Relaxed structures from a DFT study of Cr on Mo's site in free-standing monolayer 2H-MoSe2

They can include metastable forms and reference structures, such as a clean host or a free molecule. Learned potentials proposed many of the starting structures, and made any amorphous part.

A slab (CrMo35Se72, charge +2, net moment 2 μB), relaxed in r2SCAN+rVV10:
108
Lattice="19.822 0 0 -9.911 17.1663 0 0 0 19" pbc="T T F"
Se 3.305 1.907 7.835
Se 6.608 1.908 7.84
Se 9.911 1.907 7.839
Se 13.214 1.908 7.84
Se 16.519 1.906 7.836
Se -1.65 4.771 7.834
Se 1.65 4.769 7.835
Se 4.957 4.769 7.84
Se 8.26 4.768 7.839
Se 11.562 4.768 7.84
Se 14.865 4.768 7.84
Se -3.304 7.628 7.841
Se 0 7.629 7.841
Se 3.304 7.628 7.84
Se 6.608 7.629 7.839
Se 9.911 7.628 7.84
Se 13.214 7.629 7.838
Se -4.957 10.49 7.841
Se -1.652 10.49 7.84
Se 1.652 10.49 7.84
Se 4.957 10.49 7.84
Se 8.259 10.489 7.84
Se 11.562 10.489 7.84
Se -6.605 13.352 7.835
Se -3.304 13.351 7.84
Se 0 13.351 7.84
Se 3.304 13.351 7.84
Se 6.605 13.352 7.835
Se 9.911 13.35 7.835
Se -4.956 16.21 7.836
Se -1.653 16.213 7.84
Se 1.653 16.213 7.841
Se 4.954 16.209 7.834
Se 0 1.863 7.884
Se -8.297 16.234 7.882
Se 8.297 16.234 7.885
Cr 0.003 -0.001 9.5
Mo 3.317 0.005 9.5
Mo 6.605 0 9.5
Mo 9.91 0.001 9.5
Mo 13.219 0.001 9.5
Mo 16.5 0.002 9.5
Mo 1.664 2.87 9.5
Mo 4.955 2.86 9.5
Mo 8.261 2.861 9.5
Mo 11.562 2.86 9.5
Mo 14.869 2.859 9.5
Mo 18.159 2.874 9.5
Mo 0 5.718 9.5
Mo 3.303 5.72 9.5
Mo 6.608 5.722 9.5
Mo 9.91 5.722 9.5
Mo 13.215 5.723 9.5
Mo 16.519 5.717 9.5
Mo -1.652 8.582 9.5
Mo 1.653 8.581 9.5
Mo 4.956 8.582 9.5
Mo 8.259 8.582 9.5
Mo 11.564 8.582 9.5
Mo 14.864 8.582 9.5
Mo -6.61 11.446 9.5
Mo -3.304 11.444 9.5
Mo 0 11.444 9.5
Mo 3.305 11.443 9.5
Mo 6.609 11.446 9.5
Mo 9.911 11.445 9.5
Mo -4.958 14.306 9.5
Mo -1.652 14.305 9.5
Mo 1.652 14.305 9.5
Mo 4.958 14.306 9.5
Mo 8.256 14.288 9.5
Mo 11.565 14.29 9.5
Se 0 1.863 11.116
Se -8.297 16.234 11.118
Se 8.297 16.234 11.115
Se 3.305 1.907 11.165
Se 6.608 1.908 11.16
Se 9.911 1.907 11.161
Se 13.214 1.908 11.16
Se 16.519 1.906 11.164
Se -1.65 4.771 11.166
Se 1.65 4.769 11.165
Se 4.957 4.769 11.16
Se 8.26 4.768 11.161
Se 11.562 4.768 11.16
Se 14.865 4.768 11.16
Se -3.304 7.628 11.159
Se 0 7.629 11.16
Se 3.304 7.628 11.16
Se 6.608 7.629 11.161
Se 9.911 7.628 11.16
Se 13.214 7.629 11.162
Se -4.957 10.49 11.16
Se -1.652 10.49 11.161
Se 1.652 10.49 11.16
Se 4.957 10.49 11.16
Se 8.259 10.489 11.16
Se 11.562 10.489 11.16
Se -6.605 13.352 11.165
Se -3.304 13.351 11.16
Se 0 13.351 11.16
Se 3.304 13.351 11.16
Se 6.605 13.351 11.165
Se 9.911 13.35 11.165
Se -4.955 16.21 11.165
Se -1.653 16.213 11.16
Se 1.653 16.213 11.159
Se 4.954 16.209 11.166

A slab (CrMo35Se72, charge +2, net moment 4 μB), relaxed in r2SCAN+rVV10:
108
Lattice="19.822 0 0 -9.911 17.1663 0 0 0 19" pbc="T T F"
Se 3.297 1.895 7.838
Se 6.608 1.906 7.839
Se 9.906 1.909 7.838
Se 13.197 1.91 7.84
Se 16.492 1.922 7.842
Se -1.66 4.795 7.818
Se 1.645 4.768 7.834
Se 4.955 4.762 7.844
Se 8.256 4.769 7.842
Se 11.554 4.772 7.839
Se 14.854 4.781 7.841
Se -3.307 7.634 7.839
Se 0.004 7.629 7.844
Se 3.307 7.624 7.842
Se 6.607 7.629 7.836
Se 9.908 7.631 7.841
Se 13.211 7.631 7.838
Se -4.947 10.483 7.839
Se -1.644 10.485 7.839
Se 1.656 10.487 7.838
Se 4.962 10.49 7.842
Se 8.264 10.492 7.843
Se 11.564 10.488 7.84
Se -6.577 13.326 7.833
Se -3.288 13.341 7.839
Se 0.008 13.347 7.839
Se 3.306 13.348 7.844
Se 6.606 13.357 7.835
Se 9.918 13.361 7.835
Se -4.918 16.197 7.832
Se -1.642 16.208 7.84
Se 1.646 16.212 7.839
Se 4.928 16.206 7.818
Se -0.024 1.858 7.914
Se -8.218 16.188 7.863
Se 8.291 16.259 7.913
Mo 6.621 0 9.501
Mo 9.911 0.002 9.5
Mo 16.429 0.012 9.5
Mo 4.948 2.848 9.501
Mo 1.668 2.881 9.5
Mo 8.256 2.858 9.501
Mo 11.552 2.866 9.5
Mo 14.843 2.873 9.5
Mo 18.113 2.933 9.5
Mo -3.306 5.73 9.5
Mo -0.008 5.713 9.5
Mo 3.299 5.711 9.501
Mo 6.605 5.726 9.501
Mo 9.906 5.724 9.501
Mo 13.204 5.729 9.5
Mo -1.653 8.581 9.5
Mo 1.659 8.583 9.501
Mo 4.962 8.579 9.501
Mo 8.253 8.582 9.5
Mo 11.563 8.585 9.5
Mo 14.864 8.582 9.5
Mo -6.6 11.431 9.5
Mo -3.294 11.437 9.5
Mo 0.007 11.44 9.501
Mo 3.306 11.438 9.5
Mo 6.615 11.451 9.5
Mo 9.918 11.457 9.5
Mo -8.218 14.268 9.5
Mo -4.939 14.296 9.5
Mo -1.642 14.299 9.501
Mo 1.654 14.305 9.5
Mo 4.959 14.316 9.5
Mo 8.256 14.282 9.5
Cr -9.787 17.091 9.499
Mo -6.552 17.143 9.5
Mo 3.295 17.164 9.5
Se -0.025 1.858 11.085
Se -8.218 16.188 11.136
Se 8.291 16.259 11.087
Se 3.297 1.895 11.163
Se 6.608 1.906 11.162
Se 9.907 1.909 11.163
Se 13.197 1.91 11.16
Se 16.492 1.922 11.157
Se -1.66 4.794 11.182
Se 1.645 4.767 11.167
Se 4.955 4.762 11.158
Se 8.256 4.769 11.16
Se 11.554 4.772 11.162
Se 14.855 4.781 11.16
Se -3.307 7.634 11.162
Se 0.004 7.628 11.156
Se 3.307 7.624 11.159
Se 6.607 7.629 11.165
Se 9.908 7.631 11.16
Se 13.211 7.631 11.163
Se -4.947 10.483 11.162
Se -1.644 10.485 11.162
Se 1.656 10.487 11.163
Se 4.962 10.49 11.159
Se 8.264 10.493 11.157
Se 11.563 10.489 11.161
Se -6.578 13.327 11.167
Se -3.288 13.341 11.162
Se 0.008 13.347 11.162
Se 3.307 13.348 11.157
Se 6.606 13.358 11.165
Se 9.918 13.361 11.165
Se -4.918 16.197 11.169
Se -1.642 16.208 11.161
Se 1.646 16.212 11.162
Se 4.929 16.206 11.181

A slab (CrMo35Se72), relaxed in r2SCAN+rVV10:
108
Lattice="19.822 0 0 -9.911 17.1663 0 0 0 19" pbc="T T F"
Se 3.304 1.907 7.841
Se 6.607 1.906 7.845
Se 9.91 1.907 7.843
Se 13.214 1.906 7.843
Se 16.518 1.908 7.839
Se -1.649 4.767 7.839
Se 1.649 4.767 7.84
Se 4.955 4.768 7.845
Se 8.258 4.768 7.845
Se 11.563 4.768 7.844
Se 14.867 4.769 7.843
Se -3.303 7.628 7.844
Se 0 7.629 7.845
Se 3.303 7.628 7.844
Se 6.607 7.629 7.844
Se 9.911 7.629 7.844
Se 13.215 7.629 7.843
Se -4.956 10.491 7.844
Se -1.652 10.49 7.844
Se 1.652 10.49 7.843
Se 4.956 10.49 7.843
Se 8.259 10.49 7.843
Se 11.564 10.49 7.844
Se -6.606 13.354 7.839
Se -3.304 13.351 7.845
Se -0.001 13.351 7.843
Se 3.304 13.351 7.843
Se 6.606 13.354 7.837
Se 9.911 13.35 7.84
Se -4.958 16.21 7.84
Se -1.653 16.213 7.844
Se 1.652 16.213 7.843
Se 4.957 16.21 7.837
Se 0 1.858 7.888
Se -8.301 16.237 7.889
Se 8.302 16.237 7.887
Cr -0.001 0 9.5
Mo 3.315 0.004 9.501
Mo 9.911 0 9.5
Mo 16.506 0.004 9.498
Mo 1.661 2.869 9.501
Mo 4.956 2.861 9.502
Mo 8.259 2.86 9.501
Mo 11.562 2.86 9.5
Mo 14.866 2.861 9.499
Mo 18.16 2.869 9.5
Mo -3.301 5.72 9.5
Mo 0 5.719 9.501
Mo 3.301 5.72 9.502
Mo 6.607 5.722 9.502
Mo 9.911 5.722 9.501
Mo 13.215 5.722 9.501
Mo -4.956 8.583 9.501
Mo -1.652 8.583 9.501
Mo 1.652 8.583 9.501
Mo 4.956 8.582 9.501
Mo 8.259 8.583 9.501
Mo 11.563 8.583 9.501
Mo -6.608 11.447 9.501
Mo -3.304 11.443 9.501
Mo 0 11.444 9.501
Mo 3.304 11.443 9.5
Mo 6.607 11.447 9.5
Mo 9.911 11.443 9.5
Mo -4.958 14.306 9.501
Mo -1.652 14.305 9.501
Mo 1.652 14.305 9.5
Mo 4.958 14.306 9.499
Mo 8.257 14.292 9.499
Mo 11.565 14.292 9.5
Mo -3.307 17.164 9.502
Mo 3.307 17.164 9.499
Se -0.001 1.858 11.112
Se -8.302 16.237 11.112
Se 8.301 16.237 11.111
Se 3.304 1.907 11.162
Se 6.607 1.906 11.159
Se 9.911 1.906 11.158
Se 13.215 1.906 11.156
Se 16.517 1.907 11.159
Se -1.649 4.767 11.162
Se 1.648 4.767 11.163
Se 4.955 4.768 11.159
Se 8.259 4.768 11.158
Se 11.563 4.767 11.157
Se 14.867 4.768 11.157
Se -3.304 7.628 11.158
Se 0 7.629 11.157
Se 3.303 7.628 11.158
Se 6.607 7.629 11.159
Se 9.911 7.629 11.158
Se 13.215 7.629 11.158
Se -4.956 10.491 11.158
Se -1.652 10.49 11.158
Se 1.652 10.49 11.158
Se 4.956 10.491 11.157
Se 8.258 10.491 11.157
Se 11.563 10.491 11.158
Se -6.607 13.354 11.162
Se -3.304 13.351 11.157
Se 0 13.351 11.158
Se 3.304 13.352 11.156
Se 6.606 13.355 11.161
Se 9.91 13.351 11.16
Se -4.958 16.21 11.163
Se -1.653 16.212 11.158
Se 1.653 16.212 11.156
Se 4.958 16.21 11.16

A slab (CrMo35Se72, net moment 2 μB), relaxed in r2SCAN+rVV10:
108
Lattice="19.822 0 0 -9.911 17.1663 0 0 0 19" pbc="T T F"
Se 3.305 1.899 7.839
Se 6.608 1.904 7.842
Se 9.906 1.907 7.842
Se 13.203 1.908 7.842
Se 16.503 1.915 7.848
Se -1.654 4.792 7.818
Se 1.646 4.757 7.839
Se 4.952 4.765 7.846
Se 8.255 4.769 7.843
Se 11.557 4.771 7.844
Se 14.859 4.777 7.842
Se -3.305 7.632 7.843
Se 0.004 7.627 7.846
Se 3.305 7.625 7.842
Se 6.606 7.629 7.843
Se 9.908 7.632 7.843
Se 13.212 7.633 7.842
Se -4.949 10.487 7.841
Se -1.646 10.487 7.841
Se 1.656 10.487 7.842
Se 4.959 10.491 7.842
Se 8.26 10.495 7.845
Se 11.565 10.49 7.842
Se -6.592 13.341 7.841
Se -3.293 13.345 7.842
Se 0.005 13.347 7.841
Se 3.307 13.349 7.846
Se 6.614 13.361 7.839
Se 9.919 13.354 7.839
Se -8.237 16.199 7.843
Se -4.939 16.204 7.841
Se -1.646 16.208 7.841
Se 1.648 16.211 7.843
Se 4.934 16.202 7.818
Se -0.021 1.842 7.918
Se 8.304 16.263 7.918
Mo 9.91 0 9.5
Mo 16.433 0.001 9.5
Mo 1.669 2.861 9.5
Mo 4.956 2.853 9.5
Mo 8.256 2.861 9.5
Mo 11.554 2.861 9.5
Mo 14.849 2.87 9.5
Mo 18.126 2.933 9.5
Mo -3.302 5.724 9.5
Mo -0.006 5.713 9.5
Mo 3.296 5.719 9.5
Mo 6.604 5.722 9.5
Mo 9.906 5.724 9.5
Mo 13.21 5.728 9.5
Mo -4.956 8.583 9.5
Mo -1.65 8.582 9.5
Mo 1.657 8.581 9.5
Mo 4.956 8.582 9.5
Mo 8.257 8.585 9.5
Mo 11.561 8.585 9.5
Mo -6.6 11.437 9.5
Mo -3.297 11.439 9.5
Mo 0.005 11.441 9.5
Mo 3.307 11.44 9.5
Mo 9.917 11.447 9.5
Mo 6.606 11.451 9.5
Mo -8.241 14.289 9.5
Mo -4.942 14.297 9.5
Mo -1.644 14.301 9.5
Mo 1.653 14.303 9.5
Mo 4.96 14.314 9.5
Mo 8.267 14.289 9.5
Cr -9.757 17.076 9.5
Mo -6.585 17.157 9.5
Mo -3.294 17.163 9.5
Mo 3.301 17.163 9.5
Se -0.022 1.842 11.082
Se 8.304 16.263 11.083
Se 3.305 1.899 11.161
Se 6.608 1.904 11.158
Se 9.906 1.907 11.158
Se 13.203 1.908 11.157
Se 16.503 1.916 11.152
Se -1.654 4.792 11.181
Se 1.646 4.757 11.161
Se 4.952 4.765 11.155
Se 8.255 4.769 11.157
Se 11.557 4.771 11.156
Se 14.859 4.777 11.157
Se -3.305 7.632 11.156
Se 0.004 7.627 11.154
Se 3.304 7.626 11.158
Se 6.606 7.63 11.158
Se 9.908 7.632 11.157
Se 13.212 7.633 11.158
Se -4.949 10.487 11.158
Se -1.646 10.487 11.158
Se 1.656 10.487 11.158
Se 4.959 10.491 11.158
Se 8.26 10.495 11.155
Se 11.566 10.49 11.158
Se -6.592 13.341 11.159
Se -3.293 13.345 11.158
Se 0.005 13.347 11.158
Se 3.307 13.349 11.154
Se 6.613 13.361 11.16
Se 9.918 13.354 11.161
Se -8.237 16.199 11.157
Se -4.939 16.204 11.159
Se -1.646 16.208 11.159
Se 1.648 16.211 11.157
Se 4.933 16.202 11.182

A slab (CrMo35Se72, charge +1, net moment 1 μB), relaxed in r2SCAN+rVV10:
108
Lattice="19.822 0 0 -9.911 17.1663 0 0 0 19" pbc="T T F"
Se 3.308 1.912 7.836
Se 6.611 1.907 7.841
Se 9.91 1.907 7.841
Se 13.216 1.909 7.841
Se 16.526 1.903 7.841
Se -1.648 4.776 7.832
Se 1.653 4.769 7.837
Se 4.956 4.769 7.843
Se 8.26 4.769 7.841
Se 11.565 4.767 7.843
Se 14.866 4.765 7.842
Se -3.303 7.627 7.844
Se -0.001 7.629 7.843
Se 3.304 7.631 7.841
Se 6.609 7.628 7.842
Se 9.91 7.627 7.841
Se 13.215 7.63 7.841
Se -4.958 10.49 7.842
Se -1.653 10.492 7.842
Se 1.653 10.489 7.843
Se 4.955 10.489 7.841
Se 8.258 10.489 7.843
Se 11.565 10.487 7.841
Se 9.909 13.345 7.836
Se -6.61 13.356 7.841
Se -3.303 13.351 7.842
Se -0.002 13.351 7.842
Se 3.303 13.352 7.843
Se 6.607 13.35 7.838
Se -4.961 16.212 7.84
Se -1.653 16.215 7.842
Se 1.654 16.213 7.844
Se 4.951 16.205 7.832
Se 0 1.863 7.889
Se -8.301 16.237 7.878
Se 8.297 16.235 7.889
Mo 3.306 0.01 9.5
Mo 6.603 0.001 9.5
Mo 9.912 0.001 9.5
Mo 13.222 0.002 9.5
Mo -1.658 2.886 9.5
Mo 1.668 2.869 9.5
Mo 4.96 2.859 9.5
Mo 8.261 2.863 9.5
Mo 11.562 2.857 9.5
Mo 14.872 2.857 9.5
Mo 0.001 5.717 9.5
Mo 3.303 5.725 9.5
Mo 6.608 5.721 9.5
Mo 9.912 5.721 9.501
Mo 13.217 5.724 9.5
Mo 16.52 5.714 9.5
Mo -4.956 8.581 9.5
Mo -1.652 8.585 9.5
Mo 1.652 8.581 9.5
Mo 4.957 8.582 9.5
Mo 8.26 8.583 9.5
Mo 11.562 8.58 9.5
Mo -6.61 11.447 9.5
Mo -3.306 11.443 9.5
Mo 0.001 11.443 9.501
Mo 3.306 11.445 9.5
Mo 6.604 11.443 9.5
Mo 9.914 11.441 9.5
Mo -4.956 14.305 9.5
Mo -1.653 14.307 9.5
Mo 1.65 14.304 9.5
Mo 4.959 14.307 9.5
Mo 8.261 14.288 9.5
Mo 11.554 14.298 9.5
Cr -9.897 17.157 9.499
Mo 6.583 17.159 9.5
Se 0 1.863 11.11
Se -8.301 16.237 11.121
Se 8.297 16.235 11.11
Se 3.308 1.911 11.163
Se 6.611 1.907 11.16
Se 9.91 1.907 11.16
Se 13.217 1.909 11.159
Se 16.526 1.903 11.159
Se -1.648 4.775 11.168
Se 1.653 4.769 11.163
Se 4.956 4.769 11.158
Se 8.26 4.769 11.16
Se 11.565 4.767 11.158
Se 14.866 4.765 11.159
Se -3.303 7.627 11.157
Se -0.001 7.628 11.158
Se 3.304 7.63 11.16
Se 6.609 7.628 11.159
Se 9.91 7.627 11.16
Se 13.215 7.63 11.16
Se -4.958 10.49 11.158
Se -1.653 10.492 11.159
Se 1.653 10.489 11.158
Se 4.955 10.489 11.16
Se 8.259 10.49 11.158
Se 11.565 10.487 11.159
Se 9.909 13.345 11.164
Se -6.61 13.357 11.16
Se -3.304 13.351 11.159
Se -0.002 13.351 11.159
Se 3.304 13.352 11.158
Se 6.607 13.35 11.162
Se -4.961 16.212 11.16
Se -1.653 16.215 11.158
Se 1.654 16.213 11.157
Se 4.951 16.205 11.167

A slab (CrMo35Se72, charge +1, net moment 3 μB), relaxed in r2SCAN+rVV10:
108
Lattice="19.822 0 0 -9.911 17.1663 0 0 0 19" pbc="T T F"
Se 3.305 1.895 7.839
Se 6.607 1.906 7.843
Se 9.907 1.909 7.841
Se 13.201 1.909 7.841
Se 16.497 1.919 7.843
Se -1.655 4.79 7.82
Se 1.645 4.757 7.838
Se 4.954 4.766 7.843
Se 8.256 4.768 7.842
Se 11.555 4.772 7.843
Se 14.858 4.779 7.841
Se -3.306 7.633 7.843
Se 0.005 7.628 7.845
Se 3.305 7.623 7.842
Se 6.605 7.63 7.842
Se 9.909 7.632 7.842
Se 13.211 7.632 7.84
Se -4.948 10.487 7.84
Se -1.645 10.485 7.841
Se 1.655 10.488 7.841
Se 4.961 10.492 7.842
Se 8.26 10.493 7.843
Se 11.563 10.491 7.843
Se -6.585 13.335 7.835
Se -3.293 13.345 7.843
Se 0.007 13.348 7.841
Se 3.307 13.347 7.844
Se 6.611 13.361 7.836
Se 9.922 13.358 7.839
Se -8.23 16.195 7.844
Se -4.931 16.203 7.836
Se -1.644 16.207 7.84
Se 1.647 16.212 7.842
Se 4.934 16.205 7.82
Se -0.021 1.844 7.913
Se 8.302 16.261 7.915
Mo 9.908 0.002 9.501
Mo 16.436 0.011 9.5
Mo 1.667 2.861 9.5
Mo 4.952 2.857 9.5
Mo 8.257 2.86 9.501
Mo 11.555 2.863 9.501
Mo 14.847 2.872 9.5
Mo 18.119 2.925 9.5
Mo -3.304 5.726 9.5
Mo -0.006 5.714 9.5
Mo 3.298 5.713 9.5
Mo 6.606 5.723 9.501
Mo 9.904 5.726 9.501
Mo 13.208 5.728 9.501
Mo -1.65 8.58 9.501
Mo 1.659 8.581 9.501
Mo 4.955 8.583 9.501
Mo 8.257 8.584 9.501
Mo 11.563 8.585 9.501
Mo 14.863 8.584 9.501
Mo -6.599 11.436 9.5
Mo -3.295 11.438 9.501
Mo 0.004 11.442 9.501
Mo 3.308 11.439 9.501
Mo 6.612 11.453 9.5
Mo 9.912 11.451 9.5
Mo -8.227 14.28 9.5
Mo -4.946 14.299 9.5
Mo -1.643 14.3 9.501
Mo 1.655 14.304 9.501
Mo 4.959 14.314 9.5
Mo 8.261 14.29 9.5
Cr -9.754 17.079 9.499
Mo -6.573 17.153 9.5
Mo -3.291 17.162 9.501
Mo 3.299 17.164 9.5
Se -0.022 1.844 11.086
Se 8.302 16.261 11.084
Se 3.305 1.895 11.162
Se 6.607 1.906 11.158
Se 9.907 1.909 11.161
Se 13.201 1.909 11.159
Se 16.497 1.919 11.157
Se -1.655 4.789 11.18
Se 1.645 4.757 11.163
Se 4.954 4.766 11.158
Se 8.255 4.768 11.16
Se 11.555 4.772 11.158
Se 14.858 4.779 11.159
Se -3.306 7.633 11.158
Se 0.005 7.627 11.156
Se 3.305 7.623 11.159
Se 6.605 7.63 11.16
Se 9.909 7.633 11.159
Se 13.211 7.632 11.161
Se -4.948 10.487 11.161
Se -1.645 10.485 11.161
Se 1.655 10.488 11.16
Se 4.962 10.492 11.159
Se 8.26 10.493 11.158
Se 11.563 10.491 11.158
Se -6.586 13.335 11.165
Se -3.293 13.345 11.159
Se 0.008 13.348 11.16
Se 3.308 13.347 11.156
Se 6.611 13.362 11.164
Se 9.922 13.359 11.161
Se -8.23 16.195 11.156
Se -4.931 16.203 11.164
Se -1.645 16.207 11.161
Se 1.647 16.212 11.159
Se 4.935 16.205 11.18

A slab (CrMo35Se72, charge +1, net moment 1 μB), relaxed in HSE06:
108
Lattice="19.6876 0 0 -9.8438 17.05 0 0 0 19" pbc="T T F"
Se 3.293 1.901 7.845
Se 6.569 1.897 7.848
Se 9.846 1.896 7.847
Se 13.13 1.895 7.848
Se 4.928 4.741 7.849
Se 8.207 4.737 7.848
Se 14.768 4.732 7.848
Se -1.637 4.766 7.833
Se 1.649 4.757 7.841
Se 0.001 7.587 7.849
Se 3.285 7.584 7.846
Se 6.565 7.576 7.848
Se 9.846 7.574 7.848
Se 13.125 7.575 7.847
Se -4.924 10.419 7.849
Se -1.643 10.423 7.848
Se 1.639 10.421 7.849
Se 4.918 10.413 7.846
Se 8.201 10.412 7.849
Se 11.486 10.412 7.848
Se 6.549 13.244 7.842
Se 9.844 13.248 7.845
Se -6.563 13.261 7.847
Se -3.283 13.262 7.85
Se -0.004 13.262 7.848
Se 3.274 13.255 7.849
Se -4.922 16.103 7.847
Se -1.642 16.105 7.849
Se 4.898 16.085 7.833
Se 0.009 1.894 7.893
Se 16.427 1.883 7.858
Se 11.488 4.734 7.85
Se -3.284 7.58 7.852
Se -8.231 16.119 7.868
Se 1.637 16.104 7.852
Se 8.208 16.095 7.893
Mo 3.293 0.011 9.5
Mo 6.562 0.003 9.5
Mo 9.842 0.004 9.5
Mo 13.132 0.001 9.5
Mo 4.929 2.845 9.5
Mo 8.209 2.843 9.5
Mo 11.489 2.837 9.5
Mo 14.773 2.837 9.5
Mo -1.633 2.905 9.5
Mo 1.672 2.876 9.5
Mo -3.278 5.677 9.5
Mo -0.001 5.689 9.5
Mo 3.286 5.694 9.5
Mo 6.568 5.684 9.5
Mo 9.847 5.682 9.5
Mo 13.131 5.682 9.5
Mo -1.641 8.53 9.5
Mo 1.644 8.527 9.5
Mo 4.923 8.524 9.5
Mo 8.205 8.52 9.5
Mo 11.486 8.519 9.5
Mo 14.761 8.524 9.5
Mo -3.284 11.367 9.5
Mo -0.003 11.368 9.5
Mo 3.281 11.363 9.5
Mo 6.555 11.357 9.5
Mo 9.845 11.359 9.5
Mo 13.122 11.366 9.5
Mo -4.926 14.211 9.5
Mo -1.642 14.21 9.5
Mo 1.636 14.206 9.5
Mo 4.916 14.206 9.5
Mo 8.19 14.164 9.5
Mo 11.48 14.192 9.5
Cr -9.824 17.038 9.5
Mo 6.512 17.012 9.5
Se 0.009 1.894 11.107
Se 16.427 1.883 11.142
Se 11.488 4.734 11.15
Se -3.284 7.58 11.148
Se -8.231 16.119 11.132
Se 1.638 16.104 11.148
Se 8.208 16.095 11.107
Se 3.293 1.901 11.155
Se 6.569 1.897 11.152
Se 9.846 1.896 11.153
Se 13.13 1.895 11.152
Se 4.928 4.741 11.151
Se 8.207 4.737 11.152
Se 14.768 4.732 11.152
Se -1.637 4.766 11.167
Se 1.649 4.757 11.158
Se 0.001 7.587 11.15
Se 3.285 7.584 11.154
Se 6.565 7.576 11.152
Se 9.845 7.574 11.152
Se 13.125 7.575 11.153
Se -4.924 10.419 11.151
Se -1.643 10.423 11.152
Se 1.639 10.42 11.151
Se 4.918 10.413 11.154
Se 8.201 10.412 11.151
Se 11.486 10.412 11.152
Se 6.549 13.244 11.158
Se 9.844 13.248 11.156
Se -6.563 13.261 11.153
Se -3.283 13.262 11.15
Se -0.004 13.262 11.152
Se 3.274 13.255 11.151
Se -4.922 16.103 11.153
Se -1.642 16.105 11.151
Se 4.898 16.085 11.167

A slab (CrMo35Se72, charge +1, net moment 3 μB), relaxed in HSE06:
108
Lattice="19.6876 0 0 -9.8438 17.05 0 0 0 19" pbc="T T F"
Se 3.29 1.891 7.845
Se 6.569 1.895 7.849
Se 9.838 1.898 7.847
Se 13.106 1.9 7.849
Se 1.637 4.726 7.847
Se 8.201 4.74 7.848
Se 11.476 4.743 7.849
Se -1.647 4.761 7.827
Se 14.752 4.751 7.848
Se -3.283 7.581 7.849
Se 3.283 7.573 7.848
Se 6.563 7.578 7.847
Se 13.12 7.583 7.846
Se -4.913 10.412 7.85
Se -1.632 10.414 7.847
Se 1.644 10.414 7.847
Se 8.207 10.426 7.849
Se 11.484 10.423 7.847
Se -6.516 13.233 7.831
Se -3.26 13.252 7.848
Se 0.007 13.256 7.848
Se 6.541 13.256 7.831
Se -4.882 16.092 7.844
Se -1.627 16.099 7.845
Se 1.632 16.103 7.847
Se 4.885 16.095 7.824
Se -0.025 1.843 7.902
Se 16.378 1.913 7.853
Se 4.923 4.736 7.85
Se 0.004 7.574 7.852
Se 9.84 7.583 7.85
Se 4.924 10.416 7.851
Se 3.278 13.258 7.852
Se 9.85 13.287 7.863
Se -8.14 16.071 7.859
Se 8.207 16.133 7.916
Mo 9.844 0.003 9.5
Mo 16.3 0.013 9.5
Mo 1.658 2.839 9.5
Mo 4.926 2.839 9.5
Mo 8.202 2.846 9.5
Mo 11.473 2.846 9.5
Mo 14.74 2.859 9.5
Mo 17.997 2.91 9.5
Mo -3.285 5.688 9.5
Mo -0.007 5.672 9.5
Mo 3.278 5.679 9.5
Mo 6.563 5.686 9.5
Mo 9.838 5.689 9.5
Mo 13.115 5.695 9.5
Mo -1.639 8.523 9.5
Mo 1.646 8.522 9.5
Mo 4.925 8.52 9.5
Mo 8.198 8.532 9.5
Mo 11.484 8.532 9.5
Mo 14.762 8.522 9.5
Mo -6.556 11.362 9.5
Mo -3.269 11.359 9.5
Mo 0.006 11.361 9.5
Mo 3.282 11.362 9.5
Mo 6.566 11.377 9.5
Mo 9.848 11.374 9.5
Mo -8.119 14.171 9.5
Mo -4.901 14.195 9.5
Mo -1.628 14.206 9.5
Mo 1.64 14.21 9.5
Mo 4.924 14.214 9.5
Mo 8.145 14.183 9.5
Cr -9.706 16.992 9.5
Mo -6.507 17.045 9.5
Mo -3.258 17.046 9.5
Mo 3.269 17.048 9.5
Se -0.025 1.843 11.098
Se 16.378 1.912 11.147
Se 4.923 4.736 11.15
Se 0.003 7.574 11.148
Se 9.84 7.583 11.15
Se 4.924 10.416 11.149
Se 3.278 13.258 11.148
Se 9.85 13.287 11.137
Se -8.14 16.071 11.141
Se 8.207 16.134 11.083
Se 3.29 1.89 11.155
Se 6.569 1.895 11.152
Se 9.838 1.898 11.153
Se 13.106 1.9 11.151
Se 1.637 4.726 11.153
Se 8.201 4.74 11.153
Se 11.476 4.743 11.151
Se -1.647 4.76 11.173
Se 14.752 4.751 11.152
Se -3.283 7.581 11.151
Se 3.283 7.573 11.152
Se 6.563 7.578 11.154
Se 13.12 7.583 11.154
Se -4.913 10.412 11.15
Se -1.632 10.413 11.154
Se 1.644 10.414 11.153
Se 8.207 10.426 11.151
Se 11.484 10.423 11.153
Se -6.516 13.233 11.169
Se -3.26 13.252 11.153
Se 0.007 13.256 11.153
Se 6.541 13.256 11.169
Se -4.882 16.092 11.157
Se -1.627 16.099 11.155
Se 1.632 16.103 11.154
Se 4.886 16.095 11.176
